Relaxed crystal structures

Li3La5Ti6Nb2O26 (P2), relaxed in r2SCAN:
{"group": "P2", "cell": {"a": 5.434, "b": 5.45, "c": 17.804, "beta": 98.66}, "sites": [["Li", "1a", 0, 0, 0], ["Li", "1a", 0, 0.4876, 0], ["Li", "1c", 0.5, 0.4648, 0], ["La", "1d", 0.5, 0.2483, 0.5], ["La", "2e", 0.101, 0.7444, 0.7265], ["La", "2e", 0.4012, 0.2365, 0.2723], ["Ti", "2e", 0.0466, 0.2347, 0.6091], ["Ti", "2e", 0.1667, 0.2422, 0.8529], ["Ti", "2e", 0.4552, 0.7405, 0.3911], ["Nb", "2e", 0.3323, 0.7413, 0.1466], ["O", "1b", 0, 0.2694, 0.5], ["O", "1d", 0.5, 0.7043, 0.5], ["O", "2e", 0.0961, 0.9967, 0.1666], ["O", "2e", 0.0939, 0.4937, 0.1807], ["O", "2e", 0.1189, 0.2015, 0.7193], ["O", "2e", 0.1649, -0.0383, 0.3903], ["O", "2e", 0.2313, 0.4509, 0.3789], ["O", "2e", 0.201, 0.266, 0.9511], ["O", "2e", 0.2571, 0.7104, 0.0447], ["O", "2e", 0.3536, 0.0414, 0.6051], ["O", "2e", 0.2842, 0.5223, 0.6246], ["O", "2e", 0.3964, 0.7769, 0.2792], ["O", "2e", 0.4025, 0.9839, 0.8354], ["O", "2e", 0.408, 0.4855, 0.8248]]}

LaTiO2N (I212121), relaxed in r2SCAN:
{"group": "I2_12_12_1", "cell": {"a": 5.614, "b": 7.779, "c": 5.629}, "sites": [["La", "4c", 0, 0.25, 0.7572], ["Ti", "4a", 0.0198, 0, 0.25], ["O", "4c", 0, 0.25, 0.3227], ["N", "4b", 0.25, 0.0349, 0], ["O", "4b", 0.25, 0.4562, 0]]}

La2Ti2O5S2 (I4/mmm), relaxed in r2SCAN:
{"group": "I4/mmm", "cell": {"a": 3.895, "c": 23.474}, "sites": [["La", "4e", 0, 0, 0.3356], ["Ti", "4e", 0, 0, 0.0763], ["S", "4e", 0, 0, 0.2019], ["O", "8g", 0, 0.5, 0.0942], ["O", "2a", 0, 0, 0]]}

LaYTi2O5S2 (I4mm), relaxed in r2SCAN:
{"group": "I4mm", "cell": {"a": 3.83, "c": 23.285}, "sites": [["La", "2a", 0, 0, 0.6678], ["Y", "2a", 0, 0, 0.3377], ["Ti", "2a", 0, 0, 0.075], ["Ti", "2a", 0, 0, 0.9207], ["S", "2a", 0, 0, 0.2096], ["S", "2a", 0, 0, 0.802], ["O", "4b", 0, 0.5, 0.0959], ["O", "4b", 0, 0.5, 0.903], ["O", "2a", 0, 0, -0.0013]]}

LaTiO2N (Ima2), relaxed in r2SCAN:
{"group": "Ima2", "cell": {"a": 5.492, "b": 5.541, "c": 8.187}, "sites": [["La", "4b", 0.25, 0.7557, 0.255], ["Ti", "4b", 0.25, 0.2544, 0.015], ["N", "4b", 0.25, 0.3174, 0.2341], ["O", "4a", 0, 0, 0.4536], ["O", "4a", 0, 0, 0.0246]]}

La2TiNbO3N3 (R3), relaxed in r2SCAN:
{"group": "R3", "cell": {"a": 5.671, "c": 13.878}, "sites": [["La", "3a", 0, 0, 0.25], ["La", "3a", 0, 0, 0.7456], ["Ti", "3a", 0, 0, 0.9844], ["Nb", "3a", 0, 0, 0.5024], ["N", "9b", 0.5608, 0.005, 0.238], ["O", "9b", 0.4339, 0.0028, 0.7347]]}

LaLuTi2O5S2 (I4mm), relaxed in r2SCAN:
{"group": "I4mm", "cell": {"a": 3.809, "c": 23.227}, "sites": [["La", "2a", 0, 0, 0.669], ["Lu", "2a", 0, 0, 0.3381], ["Ti", "2a", 0, 0, 0.0748], ["Ti", "2a", 0, 0, 0.92], ["S", "2a", 0, 0, 0.2123], ["S", "2a", 0, 0, 0.8029], ["O", "4b", 0, 0.5, 0.0966], ["O", "4b", 0, 0.5, 0.9021], ["O", "2a", 0, 0, -0.0016]]}

La2LuYTi4O10S4 (Amm2), relaxed in r2SCAN:
{"group": "Amm2", "cell": {"a": 5.402, "b": 5.402, "c": 23.256}, "sites": [["La", "2a", 0, 0, 0.6684], ["La", "2b", 0.5, 0.5, 0.6684], ["Y", "2a", 0, 0, 0.3368], ["Lu", "2b", 0.5, 0.5, 0.3392], ["Ti", "2a", 0, 0, 0.075], ["Ti", "2b", 0.5, 0.5, 0.0749], ["Ti", "2a", 0, 0, 0.9204], ["Ti", "2b", 0.5, 0.5, 0.9203], ["S", "2a", 0, 0, 0.2102], ["S", "2b", 0.5, 0.5, 0.2116], ["S", "2a", 0, 0, 0.8025], ["S", "2b", 0.5, 0.5, 0.8025], ["O", "8f", 0.2501, 0.2501, 0.0962], ["O", "8f", 0.2514, 0.2485, 0.9026], ["O", "2a", 0, 0, 0.9986], ["O", "2b", 0.5, 0.5, 0.9985]]}

LaYTi2O5S2 (P4/nmm), relaxed in r2SCAN:
{"group": "P4/nmm", "origin": 2, "cell": {"a": 3.83, "c": 23.28}, "sites": [["La", "2c", 0.25, 0.25, 0.5882], ["Y", "2c", 0.25, 0.25, 0.9182], ["Ti", "2c", 0.25, 0.25, 0.3195], ["Ti", "2c", 0.25, 0.25, 0.1653], ["S", "2c", 0.25, 0.25, 0.4514], ["S", "2c", 0.25, 0.25, 0.0443], ["O", "4f", 0.75, 0.25, 0.3393], ["O", "4f", 0.75, 0.25, 0.1465], ["O", "2c", 0.25, 0.25, 0.2425]]}

LaYTi2O5S2 (I4mm), relaxed in r2SCANh:
{"group": "I4mm", "cell": {"a": 3.82, "c": 23.254}, "sites": [["La", "2a", 0, 0, 0.6678], ["Y", "2a", 0, 0, 0.3381], ["Ti", "2a", 0, 0, 0.075], ["Ti", "2a", 0, 0, 0.9211], ["S", "2a", 0, 0, 0.2097], ["S", "2a", 0, 0, 0.8024], ["O", "4b", 0, 0.5, 0.0958], ["O", "4b", 0, 0.5, 0.9034], ["O", "2a", 0, 0, -0.0011]]}

LaHoTi2O5S2 (I4mm), relaxed in r2SCANh:
{"group": "I4mm", "cell": {"a": 3.813, "c": 23.208}, "sites": [["La", "2a", 0, 0, 0.6681], ["Ho", "2a", 0, 0, 0.3381], ["Ti", "2a", 0, 0, 0.0747], ["Ti", "2a", 0, 0, 0.9204], ["S", "2a", 0, 0, 0.2105], ["S", "2a", 0, 0, 0.8026], ["O", "4b", 0, 0.5, 0.0959], ["O", "4b", 0, 0.5, 0.9027], ["O", "2a", 0, 0, -0.0015]]}

LaDyTi2O5S2 (I4mm), relaxed in r2SCANh:
{"group": "I4mm", "cell": {"a": 3.819, "c": 23.221}, "sites": [["La", "2a", 0, 0, 0.6678], ["Dy", "2a", 0, 0, 0.3379], ["Ti", "2a", 0, 0, 0.0747], ["Ti", "2a", 0, 0, 0.9206], ["S", "2a", 0, 0, 0.2099], ["S", "2a", 0, 0, 0.8023], ["O", "4b", 0, 0.5, 0.0957], ["O", "4b", 0, 0.5, 0.9029], ["O", "2a", 0, 0, -0.0014]]}

LaDyTi2O5S2 (I4mm), relaxed in r2SCAN:
{"group": "I4mm", "cell": {"a": 3.828, "c": 23.248}, "sites": [["La", "2a", 0, 0, 0.6678], ["Dy", "2a", 0, 0, 0.3376], ["Ti", "2a", 0, 0, 0.0748], ["Ti", "2a", 0, 0, 0.9203], ["S", "2a", 0, 0, 0.2098], ["S", "2a", 0, 0, 0.8019], ["O", "4b", 0, 0.5, 0.0958], ["O", "4b", 0, 0.5, 0.9025], ["O", "2a", 0, 0, -0.0016]]}

LaDyTi2O5S2 (Cmmm), relaxed in r2SCAN:
{"group": "Cmmm", "cell": {"a": 5.429, "b": 23.191, "c": 5.423}, "sites": [["La", "4j", 0, 0.1682, 0.5], ["Dy", "4i", 0, 0.3393, 0], ["Ti", "4i", 0, 0.0773, 0], ["Ti", "4j", 0, 0.4225, 0.5], ["S", "4i", 0, 0.2046, 0], ["S", "4j", 0, 0.2989, 0.5], ["O", "16r", 0.2541, 0.0964, 0.2453], ["O", "2a", 0, 0, 0], ["O", "2c", 0.5, 0, 0.5]]}

LaDyTi2O5S2 (C2/m), relaxed in r2SCAN:
{"group": "C2/m", "cell": {"a": 23.679, "b": 3.825, "c": 7.655, "beta": 99.39}, "sites": [["La", "4i", 0.168, 0.5, 0.0858], ["Dy", "4i", 0.1597, 0.5, 0.5797], ["Ti", "4i", 0.0773, 0, 0.2896], ["Ti", "4i", 0.0764, 0, 0.7883], ["S", "4i", 0.2011, 0, 0.3666], ["S", "4i", 0.2022, 0, 0.8365], ["O", "4i", 0.0959, 0, 0.0479], ["O", "4i", 0.096, 0, 0.549], ["O", "4i", 0.0958, 0.5, 0.3048], ["O", "4i", 0.0963, 0.5, 0.7923], ["O", "4i", 0.0001, 0, 0.2489]]}
